Relaxed surfaces of Li16O9 (I4/mmm)

Miller indices refer to the conventional cell with roughly a = 6.6 Å, c = 9.3 Å. A slab's termination, or an adsorbate's site, needn't be the most stable one. Unless it was free, the lattice is the bulk crystal's, which may come from another functional.

A (101) slab (32 Li and 18 O atoms), relaxed in r2SCAN with the first 25 atoms held:
50
Lattice="6.6099 0 0 3.3049 5.7868 0 0 0 23.6058" pbc="T T F"
Li 6.61 2.016 9.81
Li 4.935 4.951 9.812
Li 8.285 4.951 9.812
Li 3.305 2.081 9.927
O 3.305 0.124 10.48
O 6.61 0.124 10.48
O 4.957 3.018 10.48
O 8.262 3.018 10.48
Li 6.61 3.954 11.033
Li 1.63 1.085 11.148
Li 4.98 1.085 11.148
Li 3.305 4.02 11.15
Li 6.61 0.154 12.486
Li 3.305 0.286 12.507
Li 1.734 2.964 12.456
Li 4.876 2.964 12.456
O 6.61 3.421 12.773
O 1.652 1.13 13.193
O 4.957 1.13 13.193
O 3.305 4.024 13.193
O 6.61 4.627 13.612
Li 6.61 1.974 13.879
Li 3.305 2.107 13.899
Li 4.876 5.083 13.93
Li 8.343 5.083 13.93
O 3.305 2.077 6.545
Li 1.652 1.099 7.074
Li 4.958 1.099 7.074
Li 3.305 4.004 7.063
Li 6.61 3.989 7.151
O 6.61 2.06 7.839
O 4.963 4.941 7.839
O 8.257 4.941 7.839
O 3.305 2.038 8.053
Li 3.305 0.064 8.515
Li 6.61 0.122 8.452
Li 5.007 3.047 8.509
Li 8.213 3.047 8.509
Li 1.658 1.169 15.226
Li 4.952 1.169 15.226
Li 3.305 4.047 15.241
Li 6.61 4.087 15.363
O 3.305 2.124 15.868
O 6.61 2.14 15.866
O 4.923 5.036 15.947
O 8.296 5.036 15.947
Li 3.305 0.223 16.515
Li 6.61 0.194 16.528
Li 4.937 3.084 16.498
Li 8.282 3.084 16.498

A (112) slab (64 Li and 36 O atoms), relaxed in r2SCAN with the first 38 atoms held:
100
Lattice="6.6641 0 0 0 9.3478 0 0 0 27.3864" pbc="T T F"
O 0.416 0 11.512
O 3.224 0 12.027
Li 1.672 1.226 11.996
Li 1.535 3.521 12.028
Li 4.913 3.521 12.026
O 3.224 4.674 12.027
O 6.556 4.674 12.027
Li 1.535 5.827 12.028
Li 4.913 5.827 12.026
Li 1.672 8.122 11.996
Li 4.776 1.226 12.059
Li 4.776 8.122 12.059
O 6.032 0 12.543
Li 3.23 3.448 13.58
Li 3.23 5.9 13.58
Li 3.196 1.153 13.717
O 1.531 2.337 13.693
O 4.863 2.337 13.693
Li 6.53 3.521 13.67
Li 6.53 5.827 13.67
O 1.531 7.011 13.693
O 4.863 7.011 13.693
Li 3.196 8.195 13.717
Li 6.496 1.226 13.806
Li 6.496 8.122 13.806
O 3.694 4.674 14.844
Li 4.95 3.448 15.328
Li 4.95 5.9 15.328
O 3.17 0 15.359
O 6.502 0 15.359
Li 1.527 1.153 15.358
Li 4.813 1.153 15.36
Li 1.39 3.448 15.39
O 6.502 4.674 15.359
Li 1.39 5.9 15.39
Li 1.527 8.195 15.358
Li 4.813 8.195 15.36
O 2.646 4.674 15.874
Li 3.254 3.571 7.073
Li 3.247 1.333 7.198
Li 6.579 1.278 7.176
Li 6.577 3.502 7.195
O 1.585 2.397 7.298
O 4.91 2.394 7.303
O 3.255 5.447 7.742
O 6.572 0.032 8.692
Li 1.571 5.72 8.698
Li 4.928 5.722 8.699
Li 1.621 8.372 8.69
Li 4.878 8.371 8.707
O 3.245 0.073 8.798
Li 1.608 1.235 8.769
Li 4.893 1.221 8.767
Li 4.961 3.441 8.832
Li 1.538 3.455 8.823
O 6.573 4.644 8.828
O 3.26 4.569 8.972
Li 6.605 8.122 10.202
Li 6.593 1.25 10.272
Li 6.577 5.836 10.345
O 1.609 6.965 10.266
O 4.907 7.016 10.304
Li 3.244 8.191 10.313
Li 3.249 1.154 10.384
O 1.607 2.401 10.436
Li 6.579 3.533 10.436
Li 3.238 5.882 10.413
O 4.909 2.346 10.46
Li 3.236 3.441 10.516
O 4.817 7.019 16.926
Li 6.49 8.114 16.87
Li 3.149 1.162 17.041
Li 6.489 1.208 16.973
Li 6.478 5.827 17.002
O 1.455 7.075 16.951
Li 3.147 8.206 16.95
O 1.453 2.291 17.121
O 4.819 2.342 17.083
Li 6.482 3.517 17.074
Li 3.133 5.924 17.114
Li 3.121 3.448 17.184
O 6.466 9.243 18.414
O 6.481 4.747 18.588
Li 1.454 5.909 18.618
Li 4.833 5.895 18.62
Li 1.524 8.128 18.564
Li 4.765 8.115 18.555
O 3.153 9.318 18.558
Li 1.491 1.046 18.688
Li 4.798 1.048 18.688
Li 1.441 3.698 18.697
Li 4.848 3.697 18.679
O 3.154 4.706 18.694
O 6.471 0.773 19.645
O 1.477 7.071 20.089
O 4.816 7.068 20.084
Li 3.147 5.952 20.211
Li 6.479 6.007 20.188
Li 3.149 8.176 20.191
Li 6.472 8.245 20.313

A (213) slab (80 Li and 45 O atoms), relaxed in r2SCAN with the first 49 atoms held:
125
Lattice="6.6641 0 0 3.278 14.412 0 0 0 24.6522" pbc="T T F"
Li 6.508 10.571 10.406
Li 1.527 3.432 10.505
Li 4.813 3.432 10.507
Li 3.144 10.663 10.476
O 3.17 2.31 10.773
O 6.502 2.31 10.773
O 4.809 9.516 10.773
O 8.141 9.516 10.773
Li 1.527 1.189 11.038
Li 4.813 1.189 11.04
Li 6.474 8.37 11.069
Li 3.11 8.462 11.14
O 6.972 12.056 11.352
Li 8.228 13.361 11.539
Li 6.474 6.127 11.602
Li 4.668 13.375 11.6
Li 3.11 6.076 11.706
O 1.477 4.969 11.853
O 4.809 4.969 11.853
O 3.116 12.175 11.853
Li 6.508 3.862 12
Li 3.144 3.812 12.104
Li 8.228 10.975 12.106
Li 4.668 10.99 12.167
O 5.924 12.294 12.354
Li 6.508 1.477 12.567
Li 3.144 1.569 12.637
Li 4.805 8.749 12.666
Li 8.091 8.75 12.668
O 1.477 0.422 12.934
O 4.809 0.422 12.934
O 3.116 7.628 12.934
O 6.448 7.628 12.934
Li 4.805 6.506 13.199
Li 8.091 6.507 13.201
Li 9.752 13.687 13.23
Li 6.388 13.779 13.3
O 6.972 2.962 13.513
Li 1.564 4.266 13.7
Li 4.668 4.281 13.761
Li 3.088 11.444 13.763
Li 6.388 11.394 13.867
O 3.116 3.081 14.014
O 4.755 10.287 14.014
O 8.087 10.287 14.014
Li 3.122 9.179 14.161
Li 1.564 1.881 14.267
Li 4.668 1.895 14.328
Li 6.422 9.129 14.265
O 6.532 0.334 7.213
Li 6.487 10.147 7.301
Li 4.758 2.745 7.393
Li 1.594 2.762 7.409
Li 3.201 8.048 7.448
Li 3.182 10.166 7.39
O 6.517 1.792 7.633
O 4.872 9.056 7.594
O 3.176 1.66 7.717
Li 6.517 8.011 7.733
O 8.182 8.973 7.652
Li 1.641 0.522 7.786
Li 4.754 0.533 7.804
Li 3.18 5.014 8.229
Li 4.765 12.496 8.443
Li 8.208 12.501 8.431
Li 6.478 5.227 8.469
O 6.487 11.509 8.606
O 4.856 4.112 8.7
O 1.497 4.175 8.703
O 3.577 6.728 8.698
O 3.153 11.474 8.742
Li 4.837 10.336 8.94
Li 8.16 10.317 8.935
Li 3.189 2.995 9.025
Li 6.495 3.055 9.042
Li 6.521 0.697 9.325
Li 4.834 8.058 9.285
Li 8.14 8.054 9.386
Li 3.186 0.801 9.478
O 6.489 6.854 9.634
O 4.832 14.073 9.696
O 8.132 14.123 9.65
Li 6.502 12.989 9.831
Li 4.782 5.751 9.89
Li 1.44 5.703 9.986
O 2.931 6.912 10.032
Li 3.145 12.935 9.978
O 5.92 3.24 14.505
Li 3.1 6.818 14.791
Li 6.425 6.884 14.829
Li 4.72 14.063 14.845
Li 8.07 14.049 14.867
O 1.435 5.768 15.129
O 3.076 12.946 15.135
O 4.733 5.827 15.153
O 6.406 12.963 15.218
Li 3.105 4.606 15.423
Li 4.737 11.829 15.388
Li 8.088 11.817 15.382
Li 6.403 4.71 15.518
Li 3.093 2.355 15.848
Li 4.805 9.579 15.799
Li 8.044 9.573 15.793
O 3.081 8.443 15.903
Li 6.422 2.332 15.995
O 1.429 1.172 16.098
O 6.426 8.388 16.061
O 4.753 1.118 16.156
Li 6.44 0.146 16.324
Li 3.102 0.157 16.357
Li 4.773 7.346 16.408
Li 8.07 7.338 16.404
Li 3.079 11.863 16.95
Li 6.417 11.909 16.961
O 3.103 3.705 17.117
Li 1.469 4.737 17.071
Li 4.732 4.733 17.097
O 4.749 10.909 17.078
O 8.083 10.905 17.075
O 6.446 3.762 17.224
O 3.084 7.817 17.279
Li 6.427 9.777 17.422
Li 1.461 2.606 17.454
Li 4.727 2.581 17.457
Li 3.085 9.745 17.549
